Relaxed structures: CaFI on MoSeS

In the stack, the two sheets are strained by up to about 3% to share a cell.

The stack (Ca20F20I20Mo17S17Se17), relaxed in r2SCAN+rVV10:
111
Lattice="8.7445 0 0 -0.3001 17.9309 0 0 0 26.675" pbc="T T F"
Se 1.877 0.356 7.009
Se 7.517 1.408 7.012
Se 4.413 2.46 7.013
Se 1.311 3.515 7.011
Se 6.953 4.57 7.008
Se 3.849 5.625 7.006
Se 0.744 6.68 7.006
Se 6.383 7.737 7.006
Se 3.279 8.792 7.008
Se 0.174 9.847 7.01
Se 5.815 10.901 7.013
Se 2.711 11.953 7.014
Se 8.351 13.004 7.012
Se 5.247 14.058 7.008
Se 2.146 15.117 7.003
Se 7.788 16.174 7
Se 4.682 17.231 7.004
Mo 0.007 0 8.693
Mo 5.647 1.053 8.698
Mo 2.543 2.109 8.7
Mo 8.184 3.164 8.697
Mo 5.081 4.218 8.693
Mo 1.977 5.274 8.691
Mo 7.617 6.331 8.691
Mo 4.512 7.384 8.69
Mo 1.406 8.435 8.69
Mo 7.047 9.492 8.694
Mo 3.944 10.547 8.699
Mo 0.841 11.6 8.701
Mo 6.481 12.658 8.7
Mo 3.377 13.712 8.695
Mo 0.273 14.763 8.686
Mo 5.913 15.818 8.682
Mo 2.81 16.876 8.687
S 1.88 0.345 10.212
S 7.519 1.405 10.218
S 4.413 2.463 10.217
S 1.31 3.521 10.211
S 6.952 4.578 10.203
S 3.851 5.628 10.202
S 0.745 6.678 10.209
S 6.38 7.736 10.209
S 3.27 8.786 10.206
S 0.172 9.836 10.208
S 5.816 10.9 10.213
S 2.714 11.956 10.218
S 8.353 13.009 10.216
S 5.245 14.071 10.211
S 2.139 15.124 10.197
S 7.781 16.168 10.189
S 4.684 17.218 10.199
I 4.678 0.179 13.83
I 1.152 1.962 13.819
I 6.364 3.75 13.828
I 2.831 5.549 13.827
I 8.058 7.344 13.817
I 4.54 9.137 13.819
I 1.008 10.933 13.819
I 6.224 12.72 13.817
I 2.702 14.507 13.833
I 7.913 16.311 13.845
Ca 7.291 1.068 15.485
Ca 3.761 2.858 15.484
Ca 0.235 4.652 15.483
Ca 5.452 6.446 15.483
Ca 1.923 8.241 15.483
Ca 7.141 10.033 15.482
Ca 3.613 11.825 15.483
Ca 0.086 13.616 15.484
Ca 5.302 15.41 15.485
Ca 1.773 17.207 15.486
F 0.309 0.17 16.761
F 2.918 1.067 16.759
F 5.527 1.964 16.762
F 8.135 2.86 16.759
F 1.999 3.757 16.76
F 4.605 4.652 16.759
F 7.216 5.55 16.758
F 1.079 6.447 16.759
F 3.688 7.343 16.758
F 6.297 8.24 16.759
F 0.159 9.134 16.759
F 2.77 10.032 16.757
F 5.377 10.929 16.76
F 7.985 11.825 16.759
F 1.849 12.722 16.761
F 4.457 13.616 16.76
F 7.066 14.514 16.759
F 0.931 15.412 16.76
F 3.538 16.308 16.759
F 6.145 17.206 16.76
Ca 4.683 0.169 18.029
Ca 1.154 1.963 18.029
Ca 6.37 3.757 18.029
Ca 2.843 5.55 18.028
Ca 8.059 7.342 18.029
Ca 4.533 9.135 18.029
Ca 1.005 10.929 18.028
Ca 6.22 12.723 18.029
Ca 2.694 14.515 18.028
Ca 7.909 16.307 18.027
I 7.291 1.066 19.694
I 3.763 2.861 19.694
I 0.235 4.653 19.693
I 5.451 6.446 19.694
I 1.924 8.24 19.693
I 7.141 10.032 19.693
I 3.613 11.826 19.694
I 0.085 13.618 19.693
I 5.301 15.411 19.694
I 1.774 17.205 19.693
